Relaxed structures from a DFT study of these cases:
- Ba4Sn3O10 (I4/mmm)
- Ruddlesden-Popper Ba4Sn3O10; stress-free
- perovskite BaSnO3; stress-free
- rock-salt BaO; stress-free

They can include metastable forms, forms that only their symmetry keeps from distorting, and reference structures, such as a clean host or a free molecule. Many lattices were held, and may come from another functional. Learned potentials proposed many of the starting structures, and made any amorphous part.

A crystal, started in the Ruddlesden–Popper n = 3 structure (Ba4Sn3O10), relaxed in PBEsol with the lattice free:
{"group": "I4/mmm", "cell": {"a": 4.135, "c": 29.635}, "sites": [["Ba", "4e", 0, 0, 0.2968], ["Ba", "4e", 0, 0, 0.4312], ["O", "4c", 0, 0.5, 0], ["O", "4e", 0, 0, 0.0695], ["O", "4e", 0, 0, 0.2089], ["O", "8g", 0, 0.5, 0.1383], ["Sn", "2a", 0, 0, 0], ["Sn", "4e", 0, 0, 0.1394]]}

A crystal, started in the Ruddlesden–Popper n = 3 structure (Ba4Sn3O10), relaxed in r2SCAN+rVV10 with the lattice free:
{"group": "I4/mmm", "cell": {"a": 4.131, "c": 29.745}, "sites": [["Ba", "4e", 0, 0, 0.2967], ["Ba", "4e", 0, 0, 0.4313], ["O", "4c", 0, 0.5, 0], ["O", "4e", 0, 0, 0.0692], ["O", "4e", 0, 0, 0.2081], ["O", "8g", 0, 0.5, 0.1379], ["Sn", "2a", 0, 0, 0], ["Sn", "4e", 0, 0, 0.1388]]}

A crystal, started in the Ruddlesden–Popper n = 3 structure (Ba4Sn3O10), relaxed in LDA with the lattice free:
{"group": "I4/mmm", "cell": {"a": 4.095, "c": 29.381}, "sites": [["Ba", "4e", 0, 0, 0.2967], ["Ba", "4e", 0, 0, 0.4311], ["O", "4c", 0, 0.5, 0], ["O", "4e", 0, 0, 0.0695], ["O", "4e", 0, 0, 0.209], ["O", "8g", 0, 0.5, 0.1383], ["Sn", "2a", 0, 0, 0], ["Sn", "4e", 0, 0, 0.1394]]}
